Relaxed structures from a DFT study of Hf on Ir's site at the 1/2⟨110⟩ edge dislocation in Ir (Fm-3m)

They can include metastable forms and reference structures, such as a clean host or a free molecule. Learned potentials proposed many of the starting structures, and made any amorphous part.

The defect in the dipole's cell (HfIr743), relaxed in PBEsol with the first 502 atoms held:
744
Lattice="42.242 0 0 0.0701 26.5451 2.3458 0 0 9.383" pbc="T T T"
Ir 19.674 1.133 0.743
Ir 2.668 1.22 0.73
Ir 16.853 1.278 0.72
Ir 5.489 1.352 0.706
Ir 8.315 1.439 0.677
Ir 11.181 1.449 0.669
Ir 14.026 1.4 0.69
Ir 28.224 7.383 0.734
Ir 25.526 7.457 0.736
Ir 22.84 7.565 0.741
Ir 41.702 7.654 0.747
Ir 30.897 0.72 0.81
Ir 33.708 0.748 0.805
Ir 28.086 0.762 0.802
Ir 36.507 0.834 0.788
Ir 25.286 0.861 0.784
Ir 22.484 0.992 0.763
Ir 39.303 0.955 0.769
Ir 42.103 1.085 0.75
Ir 20.177 7.7 0.76
Ir 2.107 7.796 0.775
Ir 17.555 7.863 0.803
Ir 4.707 7.96 0.83
Ir 7.276 8.044 0.896
Ir 9.841 8.022 0.949
Ir 12.414 8.031 0.931
Ir 14.977 8.009 0.867
Ir 6.8 3.602 1.431
Ir 9.733 3.622 1.377
Ir 12.665 3.618 1.392
Ir 26.747 3.003 1.547
Ir 23.969 3.109 1.533
Ir 37.836 3.08 1.538
Ir 21.181 3.238 1.515
Ir 40.616 3.198 1.523
Ir 1.162 3.329 1.503
Ir 18.383 3.382 1.49
Ir 3.962 3.468 1.474
Ir 15.565 3.534 1.456
Ir 24.257 9.728 1.515
Ir 21.604 9.854 1.529
Ir 21.813 16.566 1.547
Ir 29.52 2.937 1.554
Ir 32.292 2.931 1.555
Ir 35.063 2.984 1.55
Ir 18.97 10.005 1.554
Ir 3.313 10.1 1.57
Ir 5.931 10.223 1.606
Ir 13.737 10.248 1.623
Ir 16.351 10.158 1.589
Ir 8.541 10.271 1.633
Ir 11.137 10.272 1.638
Ir 19.172 16.71 1.567
Ir 16.514 16.827 1.579
Ir 5.818 16.881 1.584
Ir 8.494 16.936 1.588
Ir 11.169 16.945 1.59
Ir 13.844 16.908 1.586
Ir 8.284 5.759 2.011
Ir 11.192 5.761 1.983
Ir 14.15 5.728 2.069
Ir 17.116 5.632 2.23
Ir 5.264 5.703 2.182
Ir 30.916 5.138 2.314
Ir 25.435 5.249 2.306
Ir 28.178 5.171 2.312
Ir 33.652 5.159 2.313
Ir 36.393 5.227 2.308
Ir 39.138 5.327 2.3
Ir 22.684 5.359 2.296
Ir 41.892 5.447 2.288
Ir 19.923 5.49 2.277
Ir 2.424 5.579 2.26
Ir 22.99 12.017 2.301
Ir 20.355 12.164 2.323
Ir 23.235 18.714 2.306
Ir 20.597 18.867 2.339
Ir 21.048 25.434 2.341
Ir 40.864 25.39 2.347
Ir 1.424 25.523 2.329
Ir 4.221 25.648 2.309
Ir 18.241 25.573 2.321
Ir 7.017 25.749 2.291
Ir 15.44 25.696 2.301
Ir 9.823 25.798 2.282
Ir 12.638 25.779 2.285
Ir 17.726 12.317 2.352
Ir 4.569 12.395 2.368
Ir 15.094 12.433 2.383
Ir 7.204 12.476 2.398
Ir 9.835 12.503 2.415
Ir 12.462 12.49 2.409
Ir 17.926 18.993 2.353
Ir 4.428 19.056 2.357
Ir 7.128 19.131 2.358
Ir 15.235 19.091 2.356
Ir 9.832 19.166 2.358
Ir 12.534 19.152 2.358
Ir 26.69 25.154 2.39
Ir 23.864 25.29 2.364
Ir 6.901 1.404 3.036
Ir 12.611 1.437 3.022
Ir 9.741 1.451 3.015
Ir 26.686 0.806 3.139
Ir 35.109 0.785 3.143
Ir 23.885 0.924 3.119
Ir 37.904 0.892 3.124
Ir 40.702 1.019 3.105
Ir 21.08 1.062 3.099
Ir 1.263 1.153 3.086
Ir 18.266 1.205 3.077
Ir 4.078 1.289 3.065
Ir 15.44 1.345 3.052
Ir 26.874 7.415 3.08
Ir 24.181 7.507 3.083
Ir 21.505 7.63 3.094
Ir 0.788 7.722 3.104
Ir 18.86 7.777 3.123
Ir 3.413 7.877 3.145
Ir 21.742 14.33 3.109
Ir 19.109 14.479 3.132
Ir 16.465 14.604 3.149
Ir 19.435 21.139 3.143
Ir 2.979 21.211 3.135
Ir 5.723 21.307 3.128
Ir 13.938 21.339 3.125
Ir 16.682 21.254 3.132
Ir 8.463 21.368 3.123
Ir 11.2 21.38 3.123
Ir 29.49 0.733 3.153
Ir 32.305 0.725 3.155
Ir 16.264 7.949 3.179
Ir 5.994 8.019 3.209
Ir 13.695 8.034 3.247
Ir 5.849 14.661 3.157
Ir 8.505 14.715 3.168
Ir 11.159 14.723 3.171
Ir 13.813 14.687 3.163
Ir 25.017 20.865 3.222
Ir 22.2 21.005 3.166
Ir 8.557 8.041 3.273
Ir 11.129 8.018 3.297
Ir 8.262 3.624 3.741
Ir 11.193 3.619 3.722
Ir 19.783 3.308 3.849
Ir 2.56 3.398 3.836
Ir 5.374 3.54 3.803
Ir 16.979 3.456 3.82
Ir 14.134 3.597 3.773
Ir 30.906 2.926 3.9
Ir 28.134 2.964 3.897
Ir 33.677 2.951 3.899
Ir 36.449 3.028 3.89
Ir 25.36 3.052 3.886
Ir 39.225 3.137 3.877
Ir 22.576 3.172 3.871
Ir 42.009 3.262 3.859
Ir 25.59 9.676 3.856
Ir 22.928 9.787 3.867
Ir 20.285 9.927 3.886
Ir 2.001 10.024 3.9
Ir 17.659 10.085 3.916
Ir 4.623 10.17 3.934
Ir 23.126 16.487 3.878
Ir 20.495 16.641 3.904
Ir 4.482 16.838 3.927
Ir 17.845 16.773 3.92
Ir 7.156 16.914 3.933
Ir 9.832 16.946 3.935
Ir 12.507 16.933 3.934
Ir 15.18 16.873 3.929
Ir 1.507 23.342 3.911
Ir 20.944 23.258 3.926
Ir 18.154 23.39 3.906
Ir 4.286 23.459 3.897
Ir 7.058 23.548 3.886
Ir 15.374 23.501 3.892
Ir 9.83 23.593 3.882
Ir 12.601 23.575 3.884
Ir 15.043 10.213 3.953
Ir 7.238 10.257 3.968
Ir 9.84 10.274 3.984
Ir 12.435 10.265 3.979
Ir 23.743 23.113 3.952
Ir 9.744 5.763 4.33
Ir 6.777 5.737 4.43
Ir 12.648 5.752 4.35
Ir 15.676 5.691 4.517
Ir 24.061 5.301 4.647
Ir 37.765 5.274 4.65
Ir 21.305 5.423 4.634
Ir 40.514 5.385 4.641
Ir 1.031 5.513 4.623
Ir 3.833 5.646 4.58
Ir 18.526 5.561 4.604
Ir 24.311 11.953 4.638
Ir 5.619 25.703 4.646
Ir 14.04 25.745 4.637
Ir 8.418 25.781 4.63
Ir 11.232 25.798 4.628
Ir 29.547 5.148 4.66
Ir 32.284 5.142 4.66
Ir 26.807 5.205 4.655
Ir 35.022 5.188 4.657
Ir 21.671 12.089 4.657
Ir 19.04 12.241 4.683
Ir 3.253 12.332 4.699
Ir 5.886 12.443 4.729
Ir 16.41 12.382 4.713
Ir 13.778 12.468 4.744
Ir 21.922 18.794 4.672
Ir 19.265 18.933 4.693
Ir 16.582 19.046 4.701
Ir 5.777 19.098 4.703
Ir 13.885 19.127 4.703
Ir 8.48 19.154 4.704
Ir 11.183 19.165 4.704
Ir 25.277 25.217 4.721
Ir 22.454 25.363 4.698
Ir 19.644 25.504 4.677
Ir 42.266 25.457 4.684
Ir 2.823 25.587 4.665
Ir 16.84 25.638 4.656
Ir 8.52 12.495 4.755
Ir 11.148 12.501 4.761
Ir 28.104 25.104 4.752
Ir 19.675 1.132 5.434
Ir 42.103 1.085 5.442
Ir 2.668 1.22 5.422
Ir 16.853 1.279 5.411
Ir 5.489 1.353 5.398
Ir 8.315 1.439 5.369
Ir 11.181 1.449 5.36
Ir 14.027 1.4 5.381
Ir 28.224 7.383 5.425
Ir 25.526 7.457 5.427
Ir 22.84 7.565 5.433
Ir 41.702 7.653 5.439
Ir 23.057 14.252 5.441
Ir 30.897 0.719 5.501
Ir 33.708 0.748 5.496
Ir 28.086 0.762 5.494
Ir 36.507 0.834 5.479
Ir 25.286 0.861 5.475
Ir 22.484 0.992 5.455
Ir 39.303 0.955 5.46
Ir 20.177 7.7 5.451
Ir 2.107 7.796 5.467
Ir 17.555 7.863 5.494
Ir 4.706 7.96 5.521
Ir 20.427 14.406 5.467
Ir 17.789 14.546 5.487
Ir 4.521 14.617 5.497
Ir 7.177 14.694 5.509
Ir 9.832 14.725 5.517
Ir 12.485 14.711 5.514
Ir 15.139 14.652 5.502
Ir 23.603 20.935 5.532
Ir 20.814 21.075 5.497
Ir 18.057 21.2 5.483
Ir 4.352 21.263 5.477
Ir 7.094 21.343 5.471
Ir 15.309 21.3 5.474
Ir 9.832 21.38 5.468
Ir 12.568 21.366 5.469
Ir 7.276 8.044 5.588
Ir 9.841 8.022 5.641
Ir 12.414 8.031 5.622
Ir 14.977 8.009 5.559
Ir 15.564 3.534 6.148
Ir 6.8 3.602 6.122
Ir 9.733 3.622 6.068
Ir 12.665 3.618 6.084
Ir 29.52 2.937 6.245
Ir 32.292 2.931 6.246
Ir 26.747 3.003 6.238
Ir 35.063 2.984 6.241
Ir 23.969 3.109 6.225
Ir 37.836 3.08 6.229
Ir 21.181 3.238 6.207
Ir 40.616 3.198 6.214
Ir 1.162 3.329 6.194
Ir 18.384 3.381 6.181
Ir 3.962 3.468 6.166
Ir 24.257 9.728 6.206
Ir 21.604 9.854 6.221
Ir 18.97 10.005 6.245
Ir 21.813 16.566 6.238
Ir 2.897 23.403 6.249
Ir 16.763 23.449 6.244
Ir 5.673 23.508 6.236
Ir 13.988 23.544 6.232
Ir 8.444 23.577 6.229
Ir 11.215 23.592 6.228
Ir 3.313 10.1 6.262
Ir 5.931 10.223 6.298
Ir 13.737 10.248 6.314
Ir 16.351 10.158 6.28
Ir 8.541 10.271 6.324
Ir 11.137 10.272 6.33
Ir 19.172 16.71 6.259
Ir 16.514 16.827 6.271
Ir 5.818 16.881 6.276
Ir 8.494 16.936 6.28
Ir 11.169 16.945 6.281
Ir 13.844 16.908 6.277
Ir 25.15 23.037 6.315
Ir 22.343 23.187 6.283
Ir 19.548 23.326 6.261
Ir 8.284 5.759 6.702
Ir 11.192 5.761 6.675
Ir 14.15 5.728 6.76
Ir 17.116 5.632 6.922
Ir 5.264 5.703 6.873
Ir 30.916 5.138 7.006
Ir 25.435 5.249 6.998
Ir 28.178 5.17 7.004
Ir 33.652 5.159 7.005
Ir 36.393 5.227 7
Ir 39.138 5.327 6.992
Ir 22.684 5.359 6.987
Ir 41.892 5.447 6.98
Ir 19.923 5.49 6.968
Ir 2.424 5.579 6.952
Ir 22.99 12.017 6.993
Ir 20.355 12.164 7.015
Ir 17.726 12.317 7.043
Ir 23.235 18.714 6.997
Ir 20.597 18.867 7.031
Ir 17.926 18.993 7.044
Ir 4.428 19.056 7.048
Ir 7.128 19.131 7.049
Ir 15.235 19.091 7.048
Ir 9.832 19.166 7.05
Ir 12.534 19.152 7.049
Ir 21.048 25.434 7.033
Ir 40.864 25.39 7.039
Ir 1.424 25.523 7.02
Ir 4.221 25.648 7.001
Ir 18.241 25.573 7.013
Ir 7.017 25.749 6.983
Ir 15.441 25.696 6.992
Ir 9.823 25.798 6.973
Ir 12.638 25.779 6.977
Ir 4.569 12.395 7.059
Ir 15.094 12.433 7.075
Ir 7.204 12.476 7.089
Ir 9.835 12.503 7.106
Ir 12.462 12.49 7.101
Ir 26.691 25.154 7.082
Ir 23.864 25.29 7.055
Ir 15.44 1.345 7.743
Ir 6.901 1.405 7.728
Ir 12.611 1.437 7.714
Ir 9.741 1.451 7.706
Ir 29.49 0.733 7.845
Ir 32.305 0.726 7.846
Ir 26.686 0.806 7.831
Ir 35.109 0.785 7.834
Ir 23.885 0.924 7.811
Ir 37.904 0.892 7.816
Ir 40.702 1.019 7.797
Ir 21.08 1.062 7.791
Ir 1.264 1.153 7.778
Ir 18.266 1.205 7.769
Ir 4.078 1.289 7.756
Ir 26.874 7.415 7.772
Ir 24.181 7.507 7.775
Ir 21.505 7.63 7.786
Ir 0.788 7.722 7.796
Ir 18.86 7.777 7.815
Ir 3.413 7.877 7.837
Ir 21.742 14.33 7.801
Ir 19.109 14.479 7.824
Ir 16.465 14.604 7.841
Ir 5.849 14.661 7.849
Ir 19.435 21.139 7.835
Ir 2.979 21.211 7.827
Ir 5.723 21.307 7.819
Ir 13.938 21.339 7.817
Ir 16.682 21.254 7.824
Ir 8.463 21.368 7.815
Ir 11.2 21.38 7.814
Ir 16.264 7.949 7.87
Ir 5.994 8.019 7.9
Ir 13.695 8.034 7.938
Ir 8.505 14.715 7.86
Ir 11.159 14.723 7.863
Ir 13.813 14.687 7.855
Ir 25.017 20.865 7.913
Ir 22.2 21.005 7.857
Ir 8.558 8.041 7.964
Ir 11.129 8.018 7.988
Ir 8.262 3.625 8.433
Ir 11.194 3.619 8.413
Ir 19.783 3.308 8.541
Ir 2.56 3.398 8.527
Ir 5.374 3.54 8.494
Ir 16.979 3.456 8.511
Ir 14.134 3.597 8.465
Ir 25.59 9.676 8.547
Ir 30.906 2.926 8.592
Ir 28.134 2.964 8.589
Ir 33.677 2.951 8.591
Ir 36.449 3.028 8.582
Ir 25.359 3.052 8.578
Ir 39.225 3.137 8.568
Ir 22.576 3.172 8.562
Ir 42.009 3.262 8.551
Ir 22.928 9.787 8.558
Ir 20.285 9.927 8.577
Ir 2.001 10.024 8.591
Ir 17.659 10.085 8.608
Ir 4.623 10.17 8.625
Ir 15.043 10.213 8.644
Ir 23.126 16.487 8.569
Ir 20.495 16.641 8.596
Ir 4.482 16.838 8.619
Ir 17.845 16.773 8.612
Ir 7.156 16.914 8.624
Ir 9.832 16.946 8.627
Ir 12.507 16.933 8.625
Ir 15.18 16.873 8.62
Ir 23.743 23.113 8.644
Ir 1.507 23.342 8.603
Ir 20.944 23.258 8.617
Ir 18.154 23.39 8.598
Ir 4.286 23.459 8.588
Ir 7.058 23.548 8.577
Ir 15.374 23.501 8.583
Ir 9.83 23.593 8.574
Ir 12.601 23.575 8.575
Ir 7.238 10.257 8.659
Ir 9.84 10.274 8.675
Ir 12.435 10.265 8.671
Ir 9.744 5.764 9.022
Ir 12.648 5.752 9.041
Ir 6.776 5.737 9.122
Ir 15.676 5.691 9.209
Ir 26.807 5.205 9.347
Ir 35.022 5.188 9.348
Ir 24.061 5.301 9.339
Ir 37.765 5.274 9.342
Ir 21.305 5.423 9.326
Ir 40.515 5.385 9.332
Ir 1.031 5.513 9.315
Ir 3.833 5.646 9.271
Ir 18.526 5.561 9.295
Ir 24.311 11.953 9.33
Ir 21.671 12.089 9.349
Ir 16.84 25.638 9.348
Ir 5.619 25.703 9.337
Ir 14.04 25.745 9.329
Ir 8.418 25.781 9.322
Ir 11.232 25.798 9.319
Ir 29.547 5.148 9.351
Ir 32.284 5.142 9.352
Ir 19.04 12.241 9.374
Ir 3.253 12.332 9.39
Ir 5.886 12.443 9.421
Ir 16.41 12.382 9.404
Ir 8.52 12.495 9.446
Ir 13.777 12.468 9.436
Ir 21.922 18.794 9.363
Ir 19.265 18.933 9.385
Ir 16.582 19.046 9.392
Ir 5.777 19.098 9.395
Ir 13.885 19.127 9.395
Ir 8.48 19.154 9.395
Ir 11.183 19.165 9.395
Ir 28.104 25.105 9.444
Ir 25.277 25.217 9.413
Ir 22.454 25.363 9.389
Ir 19.644 25.504 9.369
Ir 42.266 25.457 9.375
Ir 2.823 25.587 9.356
Ir 11.148 12.501 9.452
Ir 23.057 14.252 10.132
Ir 20.427 14.406 10.159
Ir 17.789 14.546 10.179
Ir 4.521 14.617 10.188
Ir 7.177 14.694 10.201
Ir 9.832 14.725 10.209
Ir 12.485 14.711 10.206
Ir 15.139 14.652 10.194
Ir 23.603 20.935 10.224
Ir 20.814 21.075 10.189
Ir 18.057 21.2 10.175
Ir 4.352 21.263 10.168
Ir 7.094 21.343 10.162
Ir 15.309 21.3 10.166
Ir 9.832 21.38 10.16
Ir 12.568 21.366 10.161
Ir 2.897 23.403 10.941
Ir 16.763 23.449 10.936
Ir 5.673 23.508 10.928
Ir 13.988 23.544 10.924
Ir 8.444 23.577 10.92
Ir 11.215 23.592 10.92
Ir 25.15 23.037 11.006
Ir 22.343 23.187 10.975
Ir 19.548 23.326 10.952
Ir 30.925 7.351 0.733
Ir 33.63 7.371 0.733
Ir 36.331 7.434 0.734
Ir 39.027 7.53 0.736
Ir 32.23 16.251 1.448
Ir 26.924 9.633 1.507
Ir 29.597 9.581 1.502
Ir 32.273 9.572 1.503
Ir 34.949 9.618 1.505
Ir 37.622 9.692 1.512
Ir 40.284 9.811 1.522
Ir 0.686 9.949 1.541
Ir 27.051 16.293 1.477
Ir 29.631 16.252 1.453
Hf 34.856 16.3 1.465
Ir 24.436 16.408 1.514
Ir 37.494 16.373 1.508
Ir 40.125 16.521 1.541
Ir 0.494 16.662 1.563
Ir 3.149 16.787 1.577
Ir 30.946 18.504 2.136
Ir 25.82 18.546 2.246
Ir 28.382 18.489 2.181
Ir 33.505 18.515 2.19
Ir 36.111 18.553 2.234
Ir 28.288 11.823 2.271
Ir 30.943 11.797 2.264
Ir 33.597 11.811 2.27
Ir 25.635 11.897 2.284
Ir 36.253 11.871 2.282
Ir 38.903 11.978 2.294
Ir 41.546 12.113 2.313
Ir 1.938 12.26 2.338
Ir 38.697 18.662 2.294
Ir 41.322 18.825 2.337
Ir 1.743 18.95 2.351
Ir 29.52 25.079 2.419
Ir 32.391 25.076 2.421
Ir 35.229 25.134 2.396
Ir 38.052 25.254 2.368
Ir 29.635 14.027 3.021
Ir 32.267 14.027 3.019
Ir 27.003 14.072 3.047
Ir 29.575 7.362 3.079
Ir 32.277 7.355 3.079
Ir 34.981 7.397 3.079
Ir 37.68 7.478 3.08
Ir 40.367 7.589 3.086
Ir 34.896 14.039 3.054
Ir 37.527 14.147 3.068
Ir 24.371 14.178 3.079
Ir 40.164 14.283 3.097
Ir 0.557 14.427 3.124
Ir 3.198 14.56 3.143
Ir 0.227 21.095 3.147
Ir 39.697 20.965 3.174
Ir 36.876 20.868 3.258
Ir 28.02 20.784 3.398
Ir 33.882 20.789 3.416
Ir 30.95 20.76 3.455
Ir 28.261 9.601 3.85
Ir 30.935 9.573 3.847
Ir 33.61 9.586 3.849
Ir 30.95 16.249 3.797
Ir 25.741 16.341 3.842
Ir 28.35 16.265 3.811
Ir 33.548 16.259 3.817
Ir 36.287 9.646 3.853
Ir 38.954 9.75 3.861
Ir 41.608 9.878 3.875
Ir 36.173 16.317 3.85
Ir 38.788 16.444 3.872
Ir 41.422 16.594 3.901
Ir 1.823 16.728 3.917
Ir 40.963 23.215 3.931
Ir 26.57 22.961 3.988
Ir 35.337 22.95 4.002
Ir 38.163 23.077 3.96
Ir 29.488 22.902 4.054
Ir 32.407 22.903 4.055
Ir 29.668 18.495 4.496
Ir 32.239 18.49 4.498
Ir 34.813 18.486 4.537
Ir 29.615 11.803 4.612
Ir 32.27 11.799 4.611
Ir 34.925 11.81 4.638
Ir 26.962 11.854 4.623
Ir 37.578 11.921 4.633
Ir 40.227 12.042 4.648
Ir 27.106 18.5 4.558
Ir 24.533 18.626 4.624
Ir 37.392 18.594 4.607
Ir 0.621 12.186 4.67
Ir 39.997 18.748 4.663
Ir 0.407 18.889 4.691
Ir 3.083 19.007 4.701
Ir 36.643 25.19 4.728
Ir 39.46 25.323 4.703
Ir 30.956 25.073 4.77
Ir 33.815 25.093 4.756
Ir 30.926 7.353 5.424
Ir 33.629 7.37 5.425
Ir 36.332 7.432 5.426
Ir 39.026 7.531 5.427
Ir 28.319 14.043 5.378
Ir 30.949 14.018 5.364
Ir 33.579 14.03 5.379
Ir 25.687 14.118 5.409
Ir 36.214 14.092 5.404
Ir 38.848 14.207 5.429
Ir 41.481 14.355 5.458
Ir 1.876 14.497 5.48
Ir 38.3 20.899 5.545
Ir 41.089 21.03 5.502
Ir 1.604 21.156 5.486
Ir 26.487 20.816 5.645
Ir 35.377 20.796 5.678
Ir 29.502 20.764 5.792
Ir 32.394 20.762 5.784
Ir 32.23 16.25 6.142
Ir 29.648 16.254 6.145
Ir 26.924 9.633 6.198
Ir 29.597 9.581 6.193
Ir 32.272 9.574 6.193
Ir 34.949 9.614 6.197
Ir 37.622 9.696 6.202
Ir 40.284 9.811 6.213
Ir 0.686 9.949 6.231
Ir 27.047 16.293 6.169
Ir 34.858 16.275 6.162
Ir 24.434 16.408 6.205
Ir 37.5 16.374 6.195
Ir 40.109 16.52 6.232
Ir 0.499 16.664 6.254
Ir 3.152 16.787 6.268
Ir 36.756 23.003 6.324
Ir 39.567 23.146 6.29
Ir 0.115 23.28 6.267
Ir 28.012 22.911 6.368
Ir 30.949 22.905 6.407
Ir 33.88 22.905 6.379
Ir 30.957 18.506 6.831
Ir 25.823 18.548 6.937
Ir 28.388 18.486 6.872
Ir 33.533 18.483 6.859
Ir 36.106 18.513 6.916
Ir 28.288 11.823 6.962
Ir 30.941 11.795 6.954
Ir 33.595 11.81 6.967
Ir 25.635 11.897 6.976
Ir 36.254 11.872 6.977
Ir 38.907 11.977 6.984
Ir 41.546 12.112 7.004
Ir 1.938 12.26 7.03
Ir 38.688 18.67 6.988
Ir 41.319 18.821 7.027
Ir 1.742 18.95 7.043
Ir 29.521 25.079 7.109
Ir 32.393 25.076 7.112
Ir 35.229 25.133 7.087
Ir 38.052 25.253 7.061
Ir 29.635 14.026 7.716
Ir 32.262 14.018 7.715
Ir 27.002 14.072 7.738
Ir 34.897 14.059 7.736
Ir 29.576 7.364 7.771
Ir 32.277 7.354 7.77
Ir 34.981 7.398 7.769
Ir 37.681 7.478 7.771
Ir 40.366 7.591 7.778
Ir 37.534 14.138 7.764
Ir 24.371 14.179 7.77
Ir 40.164 14.281 7.792
Ir 0.557 14.427 7.815
Ir 3.198 14.56 7.834
Ir 0.226 21.094 7.838
Ir 36.873 20.828 7.932
Ir 39.701 20.963 7.866
Ir 28.018 20.783 8.089
Ir 30.955 20.76 8.148
Ir 33.829 20.789 8.098
Ir 28.259 9.601 8.541
Ir 30.935 9.573 8.538
Ir 33.611 9.584 8.54
Ir 36.285 9.645 8.545
Ir 30.953 16.248 8.485
Ir 25.741 16.341 8.532
Ir 28.35 16.264 8.496
Ir 33.545 16.259 8.478
Ir 36.175 16.313 8.508
Ir 38.955 9.751 8.553
Ir 41.609 9.877 8.567
Ir 38.789 16.44 8.558
Ir 41.422 16.592 8.587
Ir 1.823 16.728 8.608
Ir 40.962 23.213 8.623
Ir 29.489 22.902 8.744
Ir 32.398 22.916 8.748
Ir 35.334 22.935 8.688
Ir 26.569 22.961 8.68
Ir 38.164 23.072 8.651
Ir 27.108 18.5 9.247
Ir 29.671 18.488 9.192
Ir 32.256 18.495 9.188
Ir 34.829 18.514 9.216
Ir 29.612 11.803 9.304
Ir 32.257 11.772 9.298
Ir 34.924 11.835 9.312
Ir 26.96 11.853 9.314
Ir 37.59 11.895 9.319
Ir 40.229 12.043 9.341
Ir 24.534 18.626 9.315
Ir 37.393 18.576 9.308
Ir 0.622 12.185 9.362
Ir 40 18.746 9.357
Ir 0.407 18.889 9.382
Ir 3.084 19.007 9.392
Ir 33.816 25.094 9.448
Ir 36.64 25.188 9.417
Ir 39.459 25.322 9.395
Ir 30.953 25.075 9.463
Ir 28.317 14.039 10.068
Ir 30.947 14.016 10.056
Ir 33.573 14.021 10.064
Ir 25.686 14.118 10.101
Ir 36.221 14.071 10.089
Ir 38.849 14.207 10.123
Ir 41.483 14.352 10.148
Ir 1.877 14.497 10.171
Ir 38.289 20.893 10.238
Ir 41.089 21.029 10.195
Ir 1.604 21.156 10.178
Ir 26.487 20.815 10.336
Ir 35.364 20.803 10.371
Ir 29.503 20.763 10.479
Ir 32.391 20.766 10.482
Ir 36.755 23.006 11.009
Ir 39.566 23.144 10.98
Ir 0.115 23.28 10.958
Ir 28.012 22.911 11.059
Ir 30.95 22.905 11.101
Ir 33.88 22.91 11.068
